Relaxed surfaces of MgZr2N3 (Pnma)

Miller indices refer to the conventional cell with roughly a = 6.4 Å, b = 4.6 Å, c = 9.6 Å. A slab's termination, or an adsorbate's site, needn't be the most stable one. Unless it was free, the lattice is the bulk crystal's, which may come from another functional.

A (010) slab (12 Mg, 36 N and 24 Zr atoms), relaxed in r2SCAN:
72
Lattice="6.4007 0 0 0 9.5864 0 0 0 26.3134" pbc="T T F"
N 0.837 0.844 7.472
N 3.991 0.838 7.517
N 4.038 3.949 7.472
N 0.79 3.955 7.517
N 0.778 7.188 7.501
N 3.978 7.191 7.501
Zr 2.401 2.409 7.61
Zr 5.602 2.384 7.61
Mg 2.419 5.579 7.555
Zr 5.574 5.654 7.588
Zr 2.374 8.725 7.588
Mg 5.619 8.8 7.555
N 2.411 2.4 9.72
N 5.611 2.393 9.72
N 5.583 5.563 9.723
N 2.383 8.816 9.723
Zr 4.036 0.721 9.777
Mg 0.767 0.78 9.782
Mg 3.967 4.013 9.782
Zr 0.836 4.072 9.777
N 2.382 5.593 9.79
Zr 3.987 7.148 9.784
Zr 0.787 7.231 9.784
N 5.583 8.787 9.79
N 0.823 0.832 12.018
N 4.008 0.804 12.024
N 0.807 3.989 12.024
N 4.024 3.961 12.018
Mg 2.43 5.558 12.042
Zr 5.58 5.61 11.993
Zr 2.38 8.769 11.993
Mg 5.631 8.821 12.042
Zr 2.407 2.421 12.051
Zr 5.607 2.373 12.051
N 0.775 7.192 12.058
N 3.976 7.187 12.058
Mg 0.77 0.765 14.271
Zr 4.021 0.817 14.321
N 2.425 2.399 14.255
N 5.625 2.394 14.255
Zr 0.82 3.976 14.321
Mg 3.971 4.028 14.271
N 2.377 5.625 14.295
N 5.593 5.597 14.289
Zr 0.794 7.214 14.262
Zr 3.994 7.166 14.262
N 2.393 8.782 14.289
N 5.577 8.754 14.295
N 0.818 0.8 16.523
Zr 2.413 2.438 16.529
Zr 5.614 2.355 16.529
N 4.018 3.994 16.523
Zr 5.565 5.514 16.536
Mg 2.434 5.573 16.532
Mg 5.634 8.806 16.532
Zr 2.365 8.865 16.536
N 4.018 0.77 16.591
N 0.818 4.023 16.591
N 0.789 7.194 16.594
N 3.99 7.186 16.594
Zr 4.027 0.861 18.726
Zr 0.826 3.932 18.726
Zr 0.799 7.202 18.703
Zr 3.999 7.177 18.703
Mg 0.782 0.786 18.758
N 2.423 2.395 18.813
N 5.623 2.398 18.813
Mg 3.982 4.007 18.758
N 2.363 5.638 18.841
N 5.61 5.631 18.796
N 2.41 8.748 18.796
N 5.563 8.742 18.841

A (203) slab (20 Mg, 60 N and 40 Zr atoms), relaxed in r2SCAN:
120
Lattice="4.5254 0 0 0 27.1351 0 0 0 24.1245" pbc="T T F"
N 1.131 -0.001 7.541
N 1.131 13.603 7.498
N 3.394 15.819 7.489
N 1.131 18.089 7.462
N 3.394 20.389 7.514
N 1.131 22.654 7.516
Mg 3.394 0.05 7.645
Zr 1.131 2.263 7.612
N 3.394 2.251 7.629
N 1.131 4.435 7.635
Mg 3.394 4.546 7.6
Mg 1.131 6.704 7.582
N 3.394 6.836 7.6
N 1.131 9.043 7.601
Zr 3.394 8.962 7.559
Mg 1.131 11.265 7.57
N 3.394 11.316 7.565
Zr 3.394 13.511 7.61
Zr 1.131 15.842 7.628
Zr 3.394 18.114 7.635
N 3.394 24.858 7.564
Zr 1.131 20.366 7.659
Zr 3.394 22.635 7.681
Zr 1.131 25.012 7.66
N 3.394 9.026 9.693
N 3.394 13.584 9.722
N 1.131 15.827 9.705
N 3.394 18.102 9.73
N 1.131 20.368 9.725
N 3.394 22.656 9.738
Mg 1.131 0.035 9.798
N 1.131 2.243 9.754
Zr 1.131 4.559 9.81
Zr 3.394 6.728 9.818
N 1.131 6.774 9.836
Zr 1.131 9.046 9.838
N 1.131 11.299 9.826
Zr 3.394 11.283 9.82
Zr 1.131 13.509 9.819
Mg 3.394 15.816 9.833
Zr 1.131 18.097 9.823
Mg 3.394 20.424 9.805
Mg 1.131 22.619 9.805
N 1.131 24.924 9.789
Zr 3.394 24.982 9.847
N 3.394 0.013 9.874
Zr 3.394 2.26 9.86
N 3.394 4.521 9.854
Mg 1.131 11.269 12.038
Zr 3.394 13.589 11.995
Mg 1.131 15.823 11.997
N 3.394 15.833 12.033
N 1.131 18.041 12.047
Zr 3.394 18.084 11.989
N 3.394 20.347 12.002
Zr 1.131 20.365 12.004
N 1.131 22.634 11.996
N 1.131 0.015 12.122
Zr 1.131 2.278 12.135
N 3.394 2.321 12.078
N 1.131 4.529 12.092
Mg 3.394 4.538 12.128
Zr 1.131 6.773 12.129
N 3.394 6.795 12.063
N 1.131 9.039 12.06
Mg 3.394 9.093 12.087
N 3.394 11.323 12.065
N 1.131 13.567 12.062
Zr 3.394 22.603 12.068
Zr 1.131 24.893 12.057
N 3.394 24.862 12.129
Zr 3.394 27.132 12.12
Zr 3.394 2.265 14.302
Mg 1.131 4.546 14.292
Zr 3.394 6.852 14.305
Zr 1.131 9.079 14.305
N 3.394 9.063 14.298
Zr 3.394 11.315 14.286
Zr 1.131 13.634 14.307
N 3.394 13.588 14.288
N 1.131 15.84 14.27
Zr 3.394 15.803 14.314
Zr 1.131 18.102 14.265
N 1.131 20.349 14.251
Mg 3.394 20.326 14.327
Zr 1.131 22.515 14.277
N 3.394 22.573 14.336
Mg 3.394 24.877 14.319
Mg 1.131 27.072 14.319
N 1.131 2.259 14.395
N 3.394 4.535 14.42
N 1.131 6.778 14.402
N 1.131 11.335 14.431
N 3.394 18.118 14.371
N 1.131 24.84 14.386
N 3.394 27.129 14.399
Zr 1.131 24.862 16.444
Zr 1.131 2.247 16.49
Zr 3.394 4.519 16.497
Zr 1.131 6.85 16.515
N 3.394 11.319 16.524
N 1.131 13.525 16.524
Mg 3.394 13.658 16.543
Mg 1.131 15.815 16.525
N 3.394 15.927 16.489
N 1.131 18.111 16.495
Zr 3.394 18.099 16.513
Mg 1.131 20.311 16.479
Zr 3.394 22.484 16.465
Zr 3.394 27.131 16.465
N 1.131 4.542 16.635
N 3.394 6.759 16.627
N 1.131 9.045 16.559
Mg 3.394 9.097 16.554
Zr 1.131 11.4 16.566
N 3.394 20.362 16.583
N 1.131 22.639 16.561
N 3.394 24.842 16.608
N 1.131 27.108 16.611
N 3.394 2.272 16.663

A (102) slab (12 Mg, 36 N and 24 Zr atoms), relaxed in r2SCAN:
72
Lattice="4.5254 0 0 0 15.993 0 0 0 26.191" pbc="T T F"
Mg 3.394 14.836 7.504
N 1.131 14.893 7.507
Zr 1.131 12.785 7.88
N 3.394 12.788 7.871
N 1.131 10.616 8.141
Mg 3.394 10.661 8.227
N 3.394 8.424 8.486
Zr 1.131 8.543 8.575
N 1.131 6.247 8.774
Zr 3.394 6.25 8.94
N 3.394 4.023 9.1
Zr 1.131 4.036 9.27
N 1.131 1.809 9.409
Zr 3.394 1.847 9.549
Zr 1.131 15.6 9.484
N 3.394 15.552 9.589
N 1.131 13.228 9.978
Zr 3.394 13.21 10.084
Mg 1.131 11.017 10.377
N 3.394 11.038 10.429
N 1.131 8.809 10.686
Zr 3.394 8.869 10.74
N 3.394 6.567 10.972
Mg 1.131 6.544 11.051
N 1.131 4.301 11.302
Mg 3.394 4.368 11.388
N 3.394 2.063 11.634
Zr 1.131 2.006 11.74
N 1.131 15.829 11.902
Mg 3.394 15.829 11.97
N 3.394 13.666 12.249
Zr 1.131 13.643 12.272
N 1.131 11.378 12.635
Zr 3.394 11.352 12.639
Zr 1.131 9.127 12.924
N 3.394 9.116 13.004
N 1.131 6.877 13.187
Zr 3.394 6.866 13.267
Zr 1.131 4.641 13.551
N 3.394 4.615 13.556
N 1.131 2.327 13.942
Zr 3.394 2.35 13.919
Mg 1.131 0.164 14.22
N 3.394 0.164 14.289
Zr 3.394 13.987 14.451
N 1.131 13.93 14.557
Mg 1.131 11.625 14.803
N 3.394 11.692 14.889
Mg 3.394 9.449 15.14
N 1.131 9.426 15.219
Zr 1.131 7.124 15.451
N 3.394 7.184 15.505
N 1.131 4.955 15.762
Mg 3.394 4.976 15.814
Zr 1.131 2.783 16.107
N 3.394 2.765 16.213
N 1.131 0.441 16.602
Zr 1.131 14.146 16.642
Zr 3.394 0.393 16.707
N 3.394 14.184 16.782
Zr 3.394 11.957 16.921
N 1.131 11.97 17.091
Zr 1.131 9.743 17.251
N 3.394 9.746 17.417
Zr 3.394 7.45 17.616
N 1.131 7.569 17.705
Mg 1.131 5.332 17.964
N 3.394 5.377 18.05
N 1.131 3.205 18.32
Zr 3.394 3.208 18.311
N 3.394 1.1 18.684
Mg 1.131 1.157 18.687

A (101) slab (8 Mg, 24 N and 16 Zr atoms), relaxed in r2SCAN:
48
Lattice="4.5254 0 0 0 11.5268 0 0 0 25.2258" pbc="T T F"
Mg 1.131 3.641 7.541
N 3.394 3.587 7.53
N 1.131 5.68 8.032
Zr 3.394 5.65 7.992
Mg 1.131 7.793 8.491
N 3.394 7.802 8.483
N 1.131 9.962 8.884
Zr 3.394 9.912 8.998
N 3.394 0.588 9.278
Zr 1.131 0.561 9.414
Zr 3.394 2.805 9.515
N 1.131 2.831 9.59
N 3.394 5.122 10.065
Zr 1.131 5.119 10.221
N 1.131 7.31 10.707
Zr 3.394 7.303 10.71
N 3.394 9.559 11.089
Zr 1.131 9.459 11.166
N 1.131 0.219 11.463
Mg 3.394 0.226 11.562
N 3.394 2.447 11.84
Zr 1.131 2.448 11.921
N 1.131 4.662 12.347
Mg 3.394 4.681 12.363
Mg 1.131 6.846 12.863
N 3.394 6.864 12.879
Zr 3.394 9.079 13.305
N 1.131 9.08 13.386
Mg 1.131 11.301 13.664
N 3.394 11.308 13.763
N 1.131 1.968 14.137
Zr 3.394 2.068 14.06
Zr 1.131 4.224 14.516
N 3.394 4.216 14.519
Zr 3.394 6.408 15.005
N 1.131 6.405 15.161
N 3.394 8.696 15.636
Zr 1.131 8.722 15.711
Zr 3.394 10.966 15.812
N 1.131 10.939 15.948
Zr 1.131 1.615 16.228
N 3.394 1.565 16.342
N 1.131 3.725 16.743
Mg 3.394 3.734 16.735
N 3.394 5.847 17.193
Zr 1.131 5.877 17.233
N 1.131 7.94 17.696
Mg 3.394 7.885 17.685
